Relaxed structures: amorphous SiO2/HfO2 with an oxide layer of 75% U and 25% Nd

Each slab has the added oxide between SiO2 below and HfO2 above. Learned potentials melted, quenched and relaxed it. DFT then relaxed only its middle, for up to 12 steps.

A slab (Hf24Nd2O117Si24U6), relaxed in r2SCAN:
173
Lattice="10.5 0 0 0 10.5 0 0 0 30" pbc="T T F"
O 0.204 5.249 5.096
O 2.096 7.242 5.229
O 9.776 2.42 5.351
O 7.37 8.236 5.434
O 7.091 1.838 5.496
O 10 7.893 5.451
O 4.869 7.239 5.565
O 8.949 10.359 5.56
Si 0.604 6.722 5.716
Si 10.411 3.842 5.933
Si 8.625 1.405 5.982
Si 8.78 8.806 6.033
O 4.255 3.054 6.101
Si 3.409 7.758 6.074
O 3.461 9.398 6.098
Si 6.324 7.329 6.287
Si 5.748 2.313 6.384
O 1.421 3.504 6.516
O 7.015 5.874 6.476
O 9.135 4.276 6.845
O 5.224 0.851 6.905
Si 2.862 2.906 7.022
Si 3.783 0.12 7.129
O 2.651 1.291 7.092
O 6.499 3.457 7.256
Si 7.624 4.631 7.3
O 0.657 6.54 7.334
O 8.755 1.414 7.626
O 3.221 7.095 7.552
O 8.639 8.682 7.681
O 6.136 8.044 7.75
Si 1.826 6.92 8.375
O 3.176 3.6 8.481
Si 7.291 8.768 8.64
O 3.758 9.966 8.59
O 7.843 4.937 8.864
O 7.026 10.352 8.888
Si 8.03 1.132 9.056
O 1.647 8.343 9.161
O 1.315 0.435 9.398
O 2.114 5.774 9.432
Si 2.403 9.714 9.467
O 7.311 2.457 9.674
Si 2.409 4.13 9.863
O 7.702 8 9.983
O 0.74 3.996 10.133
Si 7.568 4.005 10.149
O 9.053 0.737 10.238
O 9.844 6.4 10.505
O 2.453 2.419 10.807
Si 1.719 1.046 10.873
O 3.65 4.533 10.856
O 6.295 4.656 10.893
Si 10.258 4.902 11.018
Si 8.946 7.659 10.961
O 8.856 4.083 11.138
O 9.98 8.931 11.105
O 2.703 10.085 11.106
Si 9.631 10.462 11.507
Si 4.958 4.129 11.633
O 4.86 8.302 11.62
O 5.4 2.555 11.921
O 0.48 0.797 11.953
O 8.263 7.505 12.413
O 0.484 5.116 12.481
O 8.593 10.36 12.787
U 3.866 8.925 12.975
O 4.75 0.294 13.066
O 4.728 4.808 13.095
U 6.412 1.407 13.299
O 7.95 2.473 13.394
O 3.197 7.293 13.764
Si 0.291 5.358 14.049
Hf 8.436 8.577 14.026
O 9.629 6.501 14.34
O 6.272 8.842 14.271
Si 5.338 4.356 14.5
O 6.841 5.113 14.468
O 5.494 2.757 14.568
O 2.535 9.535 14.606
O 10.159 3.978 14.756
Nd 9.465 1.523 15.011
O 1.563 5.674 15.008
O 7.224 0.562 15.1
O 9.8 9.704 15.145
U 8.338 5.262 15.738
O 4.535 4.829 15.79
Hf 2.45 7.473 15.76
Si 2.769 0.106 15.909
O 4.412 0.172 15.903
O 1.918 1.467 15.897
O 8.011 7.962 15.965
O 4.549 7.694 16.228
U 6.055 9.356 16.224
O 7.667 3.198 16.403
O 0.476 7.759 16.447
Nd 1.232 3.772 16.775
O 9.705 5.352 16.972
O 6.977 5.748 17.123
O 2.377 9.491 17.078
O 9.903 2.286 17.191
U 9.695 8.915 17.242
Hf 4.831 5.932 17.413
O 2.723 6.31 17.36
O 8.369 10.244 17.457
O 5.759 9.46 17.996
U 7.972 2.41 18.226
O 6.259 1.417 18.591
O 8.82 7.575 18.723
O 0.331 10.379 18.733
O 3.951 4.707 18.811
O 5.882 6.933 18.899
O 1.199 4.471 18.969
O 6.508 4.143 19.052
O 8.971 4.111 19.133
O 0.972 7.722 19.113
Hf 2.18 9.54 19.192
Hf 7.692 5.845 19.276
Hf 2.367 6.111 19.468
O 3.465 8.015 19.527
O 3.536 0.42 19.735
O 8.561 1.605 19.922
Hf 5.367 0.653 20.288
Hf 5.111 4.324 20.499
Hf 10.416 4.256 20.529
Hf 10.15 0.506 20.594
Hf 5.056 7.581 20.613
Hf 10.05 7.741 20.584
O 9.046 5.98 20.773
O 9.033 9.406 20.817
O 3.796 5.924 20.947
O 0.628 2.404 21
O 6.394 5.884 21.042
O 5.99 9.377 20.983
O 1.172 9.518 21.044
O 5.758 2.459 21.054
O 1.052 5.944 21.069
O 5.051 0.675 22.708
O 10.303 0.676 22.707
O 5.051 4.175 22.709
O 10.302 4.174 22.704
O 5.052 7.674 22.706
O 10.301 7.681 22.706
O 2.33 0.679 22.901
O 7.58 0.673 22.907
O 2.33 4.178 22.903
O 7.578 4.172 22.903
O 2.329 7.68 22.898
O 7.579 7.676 22.904
Hf 1.216 2.428 23.189
Hf 6.464 2.422 23.193
Hf 1.216 5.93 23.186
Hf 6.465 5.924 23.191
Hf 1.213 9.43 23.187
Hf 6.465 9.425 23.192
Hf 3.799 0.676 24.293
Hf 9.053 0.674 24.295
Hf 3.801 4.177 24.294
Hf 9.052 4.173 24.29
Hf 3.799 7.678 24.29
Hf 9.052 7.677 24.292
O 2.654 2.429 24.718
O 5.096 2.425 24.666
O 7.905 2.425 24.72
O 10.347 2.428 24.663
O 2.655 5.93 24.713
O 5.098 5.929 24.666
O 7.907 5.924 24.715
O 10.348 5.929 24.66
O 2.649 9.429 24.717
O 5.09 9.425 24.66
O 7.901 9.425 24.725
O 10.343 9.43 24.662

A slab (Hf24Nd2O117Si24U6), relaxed in r2SCAN:
173
Lattice="10.5 0 0 0 10.5 0 0 0 30" pbc="T T F"
O 7.592 0.254 5.109
O 5.003 0.852 5.099
O 8.409 8.034 5.114
O 10.147 10.115 5.335
O 2.281 0.068 5.385
O 4.732 4.597 5.549
O 7.334 5.437 5.486
Si 8.635 9.6 5.636
O 6.743 2.852 5.654
Si 6.46 1.243 5.769
O 2.041 4.934 5.822
Si 3.574 0.929 5.897
O 3.147 2.494 5.852
O 9.927 5.965 5.919
Si 8.407 6.592 5.944
Si 6.264 4.363 6.104
Si 3.355 4.049 6.237
Si 0.918 10.482 6.283
Si 0.693 5.272 6.69
O 0.814 1.424 7.006
O 8.428 9.501 7.245
O 3.861 0.274 7.373
O 6.341 0.931 7.362
O 0.218 3.897 7.355
O 7.872 6.981 7.436
O 0.94 9.397 7.487
O 5.873 8.886 7.552
O 6.105 4.55 7.736
O 3.555 4.084 7.863
O 1.153 6.205 7.918
Si 7.405 8.448 7.941
Si 5.293 10.36 8.014
Si 0.314 2.493 8.096
O 9.287 2.164 8.489
Si 4.897 4.13 8.776
Si 0.765 9.392 9.108
O 1.223 2.586 9.466
Si 0.765 6.368 9.477
O 7.412 8.556 9.535
O 5.432 2.829 9.572
O 4.938 10.262 9.607
O 10.069 10.405 9.562
O 0.323 7.925 9.656
O 2.218 9.759 9.733
Si 9.169 1.24 9.83
O 4.636 5.349 9.794
O 10.049 5.373 9.896
O 7.562 1.23 10.13
O 7.721 3.978 10.235
O 3.939 7.859 10.165
O 2.074 6.031 10.365
Si 3.684 9.453 10.351
Si 6.772 2.679 10.516
Si 3.646 6.328 10.6
Si 8.742 5.101 10.824
O 7.996 6.518 10.995
O 9.84 2.008 11.109
Si 0.962 2.347 11.089
Si 7.526 8.036 11.05
O 1.754 1.129 11.707
O 8.507 9.217 11.664
O 3.872 9.922 11.876
O 6.349 2.389 12.021
O 6.214 8.167 12
O 1.311 3.626 12.077
O 4.032 6.057 12.161
O 9.159 4.625 12.296
Nd 6.055 0.202 12.422
Si 8.974 9.389 13.211
Nd 2.267 0.039 13.506
O 10.364 10.181 13.468
Si 1.422 3.559 13.711
O 6.751 5.45 13.697
U 5.27 6.782 13.653
O 8.887 7.903 13.804
O 7.936 10.437 13.918
Hf 8.446 4.354 14.051
O 3.806 8.021 14.056
O 2.461 2.396 14.24
O 10.407 3.122 14.244
O 4.696 0.097 14.42
O 5.064 3.37 14.399
O 1.997 4.859 14.512
O 0.75 7.418 14.617
O 8.064 2.501 14.886
O 6.198 8.039 14.933
U 9.57 1.236 15.091
Si 9.688 7.258 15.075
O 9.276 5.684 15.155
O 4.202 5.866 15.443
O 0.921 0.613 15.642
U 3.84 3.7 15.634
Hf 2.206 6.825 15.751
U 4.868 9.375 15.929
O 2.703 8.902 16.14
O 9.314 8.029 16.425
O 6.358 0.113 16.814
O 9.309 1.207 16.965
O 3.906 0.662 17.114
O 2.852 4.192 17.087
O 1.095 6.754 17.311
O 5.293 3.084 17.426
Hf 1.935 10.487 17.433
O 4.98 8.184 17.452
O 0.363 9.585 18.189
U 5.648 1.26 18.33
Hf 10.015 7.693 18.296
O 1.189 1.478 18.541
O 7.619 1.556 18.788
Hf 9.622 0.631 18.993
O 8.674 6.4 18.98
O 2.907 9.459 19.023
O 3.34 6.285 19.147
O 8.559 9.369 19.129
U 4.349 4.25 19.337
O 3.192 2.775 19.377
O 5.933 5.321 19.395
Hf 4.328 8.053 19.435
O 5.627 10.126 19.564
O 9.708 2.48 19.949
O 5.76 2.648 20.031
O 0.739 7.65 20.123
O 1.123 4.342 20.41
O 6.042 7.745 20.418
Hf 1.319 2.296 20.453
Hf 7.525 6.213 20.514
Hf 7.789 2.593 20.627
O 0.268 0.351 20.701
Hf 1.888 6.093 20.678
Hf 7.307 9.399 20.666
Hf 1.761 9.572 20.739
O 2.777 0.805 21.142
O 8.152 0.711 21.201
O 8.231 4.444 21.189
O 3.587 4.652 21.179
O 3.188 7.919 21.176
O 8.45 7.845 21.267
O 1.922 2.586 22.813
O 7.171 2.59 22.824
O 1.92 6.09 22.817
O 7.167 6.092 22.83
O 1.918 9.582 22.813
O 7.165 9.585 22.826
O 4.451 2.586 23.014
O 9.698 2.588 23.018
O 4.45 6.086 23.011
O 9.696 6.087 23.018
O 4.447 9.583 23.019
O 9.694 9.583 23.022
Hf 3.338 0.834 23.296
Hf 8.586 0.835 23.308
Hf 3.336 4.335 23.296
Hf 8.584 4.336 23.311
Hf 3.333 7.834 23.299
Hf 8.58 7.835 23.312
Hf 0.676 2.584 24.401
Hf 5.921 2.584 24.408
Hf 0.67 6.084 24.404
Hf 5.915 6.085 24.411
Hf 0.674 9.582 24.403
Hf 5.919 9.583 24.411
O 1.969 0.832 24.767
O 4.774 0.836 24.83
O 7.216 0.837 24.779
O 10.029 0.835 24.83
O 1.969 4.331 24.77
O 4.772 4.338 24.827
O 7.215 4.332 24.785
O 10.028 4.338 24.832
O 1.969 7.837 24.777
O 4.772 7.831 24.83
O 7.215 7.839 24.79
O 10.027 7.832 24.834

A slab (Hf24Nd2O117Si24U6), relaxed in r2SCAN:
173
Lattice="10.5 0 0 0 10.5 0 0 0 31" pbc="T T F"
O 1.678 7.81 5.46
O 2.26 10.498 5.693
O 1.025 2.388 5.902
O 9.948 6.637 5.925
O 1.518 5.007 5.958
O 4.038 8.484 6.112
O 7.526 5.428 6.231
Si 1.042 6.544 6.241
Si 2.509 8.99 6.218
Si 2.102 1.363 6.568
O 3.497 2.172 6.558
O 5.747 3.474 6.633
O 5.216 6.1 6.593
O 5.687 0.768 6.718
Si 0.705 3.779 6.677
O 9.637 4.157 6.651
Si 9.001 5.64 6.779
Si 6.244 4.941 7.079
Si 4.938 7.596 7.12
Si 4.978 2.168 7.172
O 6.199 8.6 7.393
O 1.365 6.654 7.84
O 2.074 9.091 7.771
Si 6.011 10.142 7.859
O 1.629 1.094 8.116
O 0.963 3.523 8.28
O 8.922 6.267 8.271
O 7.383 0.137 8.527
O 4.189 7.248 8.489
O 9.574 1.588 8.576
O 6.573 4.87 8.685
O 4.911 2.234 8.815
Si 1.471 7.997 8.766
Si 0.591 2.062 8.92
O 4.709 10.22 8.885
O 3.582 4.737 9.215
O 10.448 8.305 9.193
Si 8.236 1.189 9.395
O 7.567 2.655 9.567
Si 9.512 7.019 9.585
Si 3.581 6.331 9.666
Si 4.285 3.384 9.852
Si 6.937 4.033 10.026
O 2.317 7.342 10.005
O 0.658 1.93 10.527
O 8.257 7.434 10.548
Si 4.763 10.121 10.512
O 10.437 6.099 10.59
O 5.542 3.774 10.799
O 8.517 0.655 10.87
O 3.273 2.711 10.882
O 5.945 0.591 11.004
O 7.81 4.905 11.05
O 4.391 6.243 11.053
O 5.128 8.678 11.116
O 3.38 0.13 11.201
Si 7.865 6.374 11.732
Si 7.284 0.664 11.92
Si 3.203 1.55 11.994
Si 5.018 7.358 12.039
Si 0.367 1.607 12.117
Si 0.162 6.473 12.173
O 0.034 0.042 12.404
O 0.608 7.997 12.361
O 6.502 6.817 12.452
O 7.095 2.091 12.691
O 1.852 1.778 12.794
O 9.11 6.234 12.814
O 9.912 2.634 12.864
O 7.503 9.967 12.917
O 1.088 5.456 13.015
O 4.335 1.557 13.186
O 4.052 7.581 13.316
Si 0.526 9.315 13.353
O 4.112 4.808 13.798
U 5.784 2.803 14.105
O 1.924 9.629 14.055
Nd 9.833 4.188 14.421
O 9.837 8.961 14.437
U 2.865 5.988 14.464
O 7.236 3.893 14.568
Nd 4.055 9.687 14.709
Hf 7.953 9.773 14.831
O 6.171 8.698 14.867
O 6.156 0.968 15.137
O 1.6 7.099 15.115
O 1.672 4.222 15.468
O 8.774 0.796 15.749
O 4.592 2.936 15.782
O 9.792 6.011 16.221
O 4.066 7.822 16.236
O 8.223 8.314 16.318
O 9.429 3.323 16.618
O 3.569 5.421 16.593
O 7.037 5.754 16.588
Hf 6.189 7.689 16.587
O 4.051 0.386 16.841
U 10.208 7.872 16.753
U 2.72 3.63 17.106
O 0.111 9.719 17.082
Hf 9.979 1.331 17.177
O 1.426 2.117 17.234
U 5.557 1.348 17.319
O 6.904 2.573 17.54
O 6.246 9.509 17.527
U 8.297 4.813 17.765
O 1.381 7.456 17.766
Hf 3.349 7.129 18.09
O 3.934 2.749 18.273
O 5.354 7.24 18.447
O 8.906 6.845 18.517
O 9.3 0.826 18.885
O 2.828 5.303 19.016
O 9.536 4.273 19.17
O 6.867 4.923 19.207
O 3.599 8.983 19.241
O 6.024 0.631 19.376
Hf 5.63 9.095 19.399
O 9.881 8.738 20.343
Hf 8.66 7.279 20.43
O 6.988 8.185 20.468
Hf 9.823 0.232 20.72
O 0.076 2.121 20.895
O 5.178 2.866 20.889
O 2.536 7.382 20.907
Hf 2.721 5.483 20.993
Hf 6.334 4.425 21.087
Hf 6.309 1.329 21.222
O 7.763 2.897 21.192
Hf 9.702 3.746 21.201
Hf 2.842 9.322 21.182
O 4.631 10.349 21.52
O 1.239 10.354 21.525
O 8.052 0.269 21.631
O 0.866 5.044 21.568
O 4.629 5.434 21.636
O 8.206 5.518 21.585
O 2.817 3.947 23.299
O 6.319 3.947 23.301
O 9.819 3.949 23.302
O 2.819 9.197 23.288
O 6.316 9.2 23.289
O 9.819 9.203 23.287
O 2.818 1.223 23.483
O 6.318 1.224 23.486
O 9.818 1.228 23.484
O 2.819 6.471 23.494
O 6.319 6.472 23.492
O 9.819 6.474 23.483
Hf 1.067 0.109 23.77
Hf 4.567 0.107 23.769
Hf 8.068 0.11 23.769
Hf 1.068 5.357 23.783
Hf 4.568 5.357 23.784
Hf 8.069 5.356 23.785
Hf 2.818 2.689 24.879
Hf 6.318 2.689 24.881
Hf 9.819 2.69 24.882
Hf 2.819 7.946 24.875
Hf 6.319 7.946 24.875
Hf 9.819 7.944 24.869
O 1.067 9.235 25.241
O 4.566 9.236 25.242
O 8.065 9.236 25.238
O 1.068 1.54 25.301
O 4.567 1.541 25.299
O 8.068 1.541 25.303
O 1.069 3.983 25.255
O 4.567 3.983 25.253
O 8.067 3.982 25.257
O 1.064 6.795 25.305
O 4.569 6.796 25.308
O 8.072 6.797 25.305

A slab (Hf24Nd2O117Si24U6), relaxed in r2SCAN:
173
Lattice="10.5 0 0 0 10.5 0 0 0 30" pbc="T T F"
O 0.426 2.668 5.001
O 3.056 2.138 5.123
O 5.72 2.302 5.066
O 8.345 2.953 5.154
O 6.562 4.777 5.632
Si 6.883 3.196 5.761
Si 4.426 1.811 5.914
Si 9.728 3.36 5.862
Si 1.737 2.535 5.957
O 10.031 4.957 5.987
O 4.343 6.039 5.956
O 3.531 8.483 6.035
O 1.696 6.511 6.135
O 4.562 0.267 6.291
Si 3.181 6.99 6.536
O 1.871 3.975 6.726
Si 5.746 5.693 6.681
Si 0.891 5.282 6.827
O 1.403 1.349 7.033
O 6.633 6.939 7.169
Si 4.098 9.515 7.157
O 4.299 2.592 7.337
O 6.863 2.815 7.356
O 9.836 2.84 7.416
O 9.449 0.381 7.891
Si 0.095 1.511 7.989
O 5.412 4.876 8.042
O 5.341 8.984 8.046
Si 5.512 3.273 8.156
O 3.284 7.019 8.171
O 7.892 8.933 8.218
O 10.343 8.404 8.289
O 2.936 9.624 8.309
O 0.522 5.616 8.365
Si 6.588 8.017 8.373
Si 9.241 9.53 8.724
Si 0.268 7.061 9.105
Si 2.909 8.249 9.236
O 0.55 1.668 9.511
O 5.622 2.744 9.684
O 6.637 7.233 9.804
O 1.568 7.624 9.887
O 9.592 6.79 10.147
O 9.022 9.943 10.278
O 7.167 4.619 10.508
O 8.003 1.998 10.65
O 3.694 8.682 10.604
Si 6.785 3.065 10.786
O 2.247 0.384 11.01
Si 0.994 1.412 11.038
Si 6.793 6.136 11.004
Si 8.672 0.645 11.327
O 2.751 4.963 11.51
O 1.556 2.747 11.681
O 10.431 4.829 11.665
O 5.297 6.133 11.674
Si 9.69 6.285 11.679
Si 3.125 9.734 11.728
O 10.163 0.998 11.896
O 8.074 6.411 12.043
Si 1.399 4.26 12.168
O 6.191 2.928 12.312
O 7.603 0.157 12.444
Si 3.908 5.675 12.416
O 0.253 7.214 12.484
O 4.459 10.288 12.521
O 2.059 9.134 12.788
O 3.061 6.869 13.089
Si 1.633 7.644 13.255
O 4.474 4.646 13.542
Si 5.696 3.62 13.721
O 1.445 4.347 13.762
U 5.979 0.226 13.865
O 5.089 2.317 14.508
O 6.926 4.263 14.554
O 1.204 7.626 14.788
O 6.345 9.059 14.784
O 7.216 0.863 15.174
O 9.737 5.608 15.483
O 4.241 0.119 15.564
O 0.618 1.475 15.682
Nd 0.848 3.909 15.775
O 3.901 7.849 15.88
O 3.119 3.379 16.39
Hf 0.266 7.096 16.397
O 9.694 8.917 16.417
U 7.752 4.698 16.49
O 9.005 3.362 16.581
U 4.46 2.124 16.706
Nd 7.535 9.682 16.794
U 0.547 10.497 16.854
O 6.031 3.282 17.009
O 6.399 5.943 16.98
O 1.717 8.848 17.047
U 3.929 9.159 17.098
O 1.6 5.873 17.279
O 9.267 0.734 17.546
O 2.558 0.792 17.487
O 5.633 0.647 17.577
O 9.064 6.445 17.594
O 5.766 8.375 17.726
O 3.657 7.595 18.818
Hf 5.545 6.636 18.865
O 4.096 2.245 19.124
O 7.728 4.692 19.084
O 4.068 5.137 19.181
O 0.431 7.435 19.166
O 0.577 10.142 19.175
O 0.583 2.104 19.279
O 0.443 4.831 19.347
Hf 2.176 6.134 19.268
O 3.982 10.122 19.329
O 7.526 10.055 19.295
O 7.486 2.059 19.377
O 7.463 7.295 19.371
U 9.22 6.152 19.533
Hf 2.338 1.042 19.599
Hf 9.251 1.032 19.616
Hf 5.805 0.954 19.66
Hf 4.111 3.757 20.733
O 5.538 7.682 20.699
Hf 0.614 3.491 20.831
Hf 7.436 3.557 20.804
Hf 0.497 8.824 20.759
Hf 3.861 8.755 20.818
Hf 7.405 8.758 20.811
O 2.199 7.633 20.908
O 2.402 2.468 21.03
O 9.292 2.523 21.04
O 5.694 2.424 21.076
O 2.285 4.973 21.137
O 9.247 7.732 21.058
O 5.825 4.934 21.213
O 2.209 10.223 21.227
O 9.311 10.241 21.216
O 9.177 5.018 21.285
O 5.776 10.169 21.265
O 0.509 3.83 22.912
O 4.011 3.83 22.909
O 7.518 3.828 22.913
O 0.508 9.082 22.902
O 4.01 9.083 22.902
O 7.514 9.077 22.904
O 0.508 1.109 23.096
O 4.012 1.109 23.098
O 7.511 1.105 23.093
O 0.506 6.356 23.104
O 4.008 6.355 23.105
O 7.511 6.355 23.105
Hf 2.256 5.241 23.395
Hf 5.759 5.243 23.396
Hf 9.259 5.238 23.399
Hf 2.258 10.494 23.382
Hf 5.76 10.492 23.386
Hf 9.26 10.488 23.382
Hf 0.508 2.573 24.492
Hf 4.011 2.577 24.491
Hf 7.512 2.571 24.491
Hf 0.507 7.83 24.488
Hf 4.007 7.831 24.489
Hf 7.51 7.828 24.491
O 2.259 1.427 24.911
O 5.764 1.427 24.914
O 9.258 1.422 24.912
O 2.261 3.868 24.866
O 5.758 3.869 24.866
O 9.26 3.865 24.874
O 2.256 6.681 24.919
O 5.759 6.683 24.918
O 9.257 6.679 24.921
O 2.256 9.122 24.855
O 5.755 9.123 24.86
O 9.259 9.12 24.86

A slab (Hf24Nd2O117Si24U6), relaxed in r2SCAN:
173
Lattice="10.5 0 0 0 10.5 0 0 0 30" pbc="T T F"
O 8.34 2.939 5.018
O 9.342 5.638 5.257
O 2.795 9.296 5.448
O 4.373 0.968 5.606
O 0.444 3.66 5.616
O 0.24 7.899 5.581
Si 9.357 4.074 5.704
O 2.63 5.498 5.722
O 7.881 7.636 5.978
O 5.598 9.187 6.028
O 5.832 3.13 6.146
Si 9.432 7.019 6.125
O 2.979 3.093 6.223
Si 4.148 9.952 6.153
Si 1.805 4.212 6.348
O 5.072 6.774 6.315
Si 1.552 8.604 6.321
Si 7.42 2.819 6.426
Si 4.413 2.364 6.454
Si 6.339 7.835 6.592
Si 3.541 6.37 6.77
O 8.438 3.956 7.102
O 2.469 7.542 7.185
O 0.802 9.751 7.184
O 7.462 1.465 7.359
O 9.897 6.681 7.665
O 3.784 10.035 7.746
O 1.189 4.68 7.804
O 4.423 2.023 8.042
O 3.766 5.393 8.045
O 6.7 7.83 8.17
Si 0.62 0.262 8.423
O 9.77 1.144 8.41
O 1.883 1.278 8.424
Si 3.447 0.871 8.607
Si 0.252 5.694 8.665
Si 8.202 1.289 8.814
O 6.566 4.798 8.77
Si 4.971 5.173 9.126
O 8.143 2.749 9.445
O 9.473 4.976 9.409
Si 7.987 4.33 9.499
O 1.073 6.607 9.69
Si 6.23 7.708 9.717
O 5.095 6.595 9.836
O 0.646 10 9.86
O 7.515 0.425 9.989
O 5.519 9.082 10.131
O 3.675 0.548 10.184
O 4.364 4.131 10.172
O 3.073 8.08 10.618
O 7.328 7.254 10.809
Si 1.772 7.201 11.036
O 7.62 4.394 11.119
O 9.132 8.944 11.083
O 5.765 2.167 11.152
Si 0.083 9.632 11.349
Si 6.915 1.016 11.415
U 4.183 9.572 11.595
Si 8.492 7.685 11.846
O 0.962 8.352 11.88
U 5.122 3.817 12.084
O 1.866 5.964 12.076
O 9.467 6.417 12.114
O 8.049 1.892 12.25
Si 8.335 3.555 12.343
O 6.14 10.405 12.268
O 0 0.238 12.475
O 4.808 5.459 12.649
O 9.857 3.638 12.762
O 3.338 2.897 12.898
O 3.312 0.167 13.047
O 4.156 8.112 13.06
O 8.095 8.179 13.34
O 7.292 4.18 13.444
U 0.306 5.588 13.498
O 5.551 2.658 14.036
Nd 9.621 1.145 14.35
U 3.594 1.712 14.51
O 1.585 4.985 14.621
Si 4.466 7.813 14.633
Si 6.832 3.346 14.815
O 5.98 8.334 14.808
Si 7.573 8.522 14.818
O 9.502 5.581 14.912
O 1.017 2.374 15.029
O 4.229 6.287 15.094
O 8.054 2.449 15.243
O 8.101 9.966 15.403
O 4.945 0.617 15.482
O 3.491 8.636 15.648
O 3.575 3.225 15.789
O 6.388 4.373 15.952
O 8.119 7.652 16.09
O 2.609 0.863 16.372
U 1.458 2.807 16.909
U 4.315 5.288 16.947
Hf 4.016 9.999 16.91
Nd 8.206 5.512 16.968
O 2.442 4.886 17.205
O 0.039 1.411 17.396
O 5.833 6.411 17.399
O 5.829 9.248 17.55
Hf 7.86 9.258 17.507
O 10.247 4.052 17.575
O 9.812 9.337 18.14
O 4.917 3.87 18.349
O 2.522 2.53 18.575
O 7.929 0.398 18.817
O 3.758 6.588 18.812
O 7.566 7.686 18.817
O 3.59 9.428 18.811
O 9.775 6.334 19.053
Hf 9.957 0.771 19.244
O 7.733 4.576 19.164
Hf 5.408 7.913 19.178
Hf 10.166 4.357 19.573
Hf 10.37 8.143 19.628
O 0.402 2.485 20.042
Hf 5.916 3.987 19.956
O 0.854 10.096 20.033
O 1.5 4.818 20.263
O 6.147 2.101 20.41
O 5.999 6.144 20.375
O 1.614 7.723 20.357
O 6.108 9.32 20.36
Hf 7.966 6.378 20.512
Hf 2.382 2.855 20.588
Hf 2.955 6.247 20.581
Hf 2.728 9.665 20.584
Hf 7.115 0.429 20.714
O 3.317 1.093 21.008
O 3.939 4.349 20.999
O 9.039 0.919 21.072
O 3.957 8.034 21.112
O 9.084 8.052 21.093
O 9.106 4.81 21.19
O 2.537 2.857 22.767
O 7.788 2.857 22.757
O 2.538 6.356 22.768
O 7.789 6.356 22.757
O 2.537 9.859 22.768
O 7.788 9.858 22.758
O 5.063 2.853 22.962
O 10.315 2.854 22.957
O 5.063 6.352 22.96
O 10.316 6.354 22.955
O 5.062 9.853 22.962
O 10.314 9.852 22.959
Hf 9.202 1.103 23.242
Hf 9.202 4.603 23.242
Hf 9.202 8.102 23.241
Hf 3.949 1.103 23.254
Hf 3.949 4.602 23.253
Hf 3.951 8.102 23.252
Hf 1.284 2.852 24.35
Hf 6.539 2.852 24.344
Hf 1.284 6.352 24.349
Hf 6.538 6.351 24.343
Hf 1.285 9.852 24.35
Hf 6.539 9.851 24.344
O 2.579 1.106 24.726
O 7.832 1.105 24.714
O 2.579 4.603 24.725
O 7.831 4.605 24.712
O 2.579 8.105 24.724
O 7.831 8.104 24.712
O 0.138 1.103 24.77
O 5.392 1.102 24.775
O 0.138 4.604 24.771
O 5.391 4.602 24.775
O 0.137 8.101 24.772
O 5.391 8.101 24.775
